Orthorhombic Ag4CdHgBr8 from first principles

Ag4CdHgBr8 was built from Ag2HgBr4 (I-42m; itself a constructed crystal) by replacing 50% of the Hg by Cd in an ordered pattern.

The geometry is from HSE06 (VASP, 450 eV cutoff) under symmetry constraints. Values from r2SCAN (VASP) and the machine-learned potential PET-OMAD-S follow a separate relaxation.

Computing times, on virtual CPUs of a shared Intel Xeon server
Method | k-points | One run
HSE06 (VASP) | 2×2×2 | 6.3 min on 6 CPUs
r2SCAN (VASP) | 4×4×3 | 5.7 min on 2 CPUs
LAK (VASP) | 4×4×3 | 6.2 min on 2 CPUs
M06 (VASP) | 2×2×2 | 16 min on 12 CPUs
PET-OMAD-S | n/a | under 1 s on 1 CPU
One run is the wall time to compute the 14-atom cell from scratch, at fixed geometry with those k-points, plus any analysis of its bands, orbitals and charges, which differs between methods. Semilocal runs correct the energies, forces and stresses of HSE06 (VASP) for a coarse k-mesh, and a single run's time leaves them out.

Spin-orbit coupling is left out of the properties listed below, though the crystal holds Hg. The formation energy's elemental references include the Br2 molecule. The HSE06 k-mesh is coarse, which can put its gap about 0.05 eV off.

Property | HSE06 | r2SCAN | PET-OMAD-S
Band gap (eV) | 2.73 | 1.61 | n/a
Formation energy (eV/atom) | −0.676 | −0.670 | −0.525
Volume per atom (Å³) | 34.28 | 32.01 | 31.00
Bulk modulus (GPa) | n/a | n/a | 10
Harmonic-mean electron mass (m_e) | n/a | 0.337 | n/a

In HSE06 the gap is direct in this ordered cell; the valence edge is mainly Br p and Ag d. The tight-binding model GFN1-xTB disagrees on the harmonic-mean electron mass, giving 0.726 m_e. TASK in the program GPAW has no result, as it didn't converge within the allowed steps.

At 0 K, PET-OMAD-S finds no imaginary vibration at the zone centre.

data_Ag4CdHgBr8
_symmetry_space_group_name_H-M 'Amm2'
_symmetry_Int_Tables_number 38
_cell_length_a 8.897
_cell_length_b 8.89
_cell_length_c 12.138
_cell_angle_alpha 90
_cell_angle_beta 90
_cell_angle_gamma 90
loop_
_atom_site_label
_atom_site_fract_x
_atom_site_fract_y
_atom_site_fract_z
Br1 0 0.2457 0.1196
Br2 0.5 0.2503 0.1213
Br3 0.2457 0 0.8787
Br4 0.251 0 0.3804
Ag1 0.2493 0.2489 0.2499
Cd1 0 0 0.9989
Hg1 0.5 0 0.5013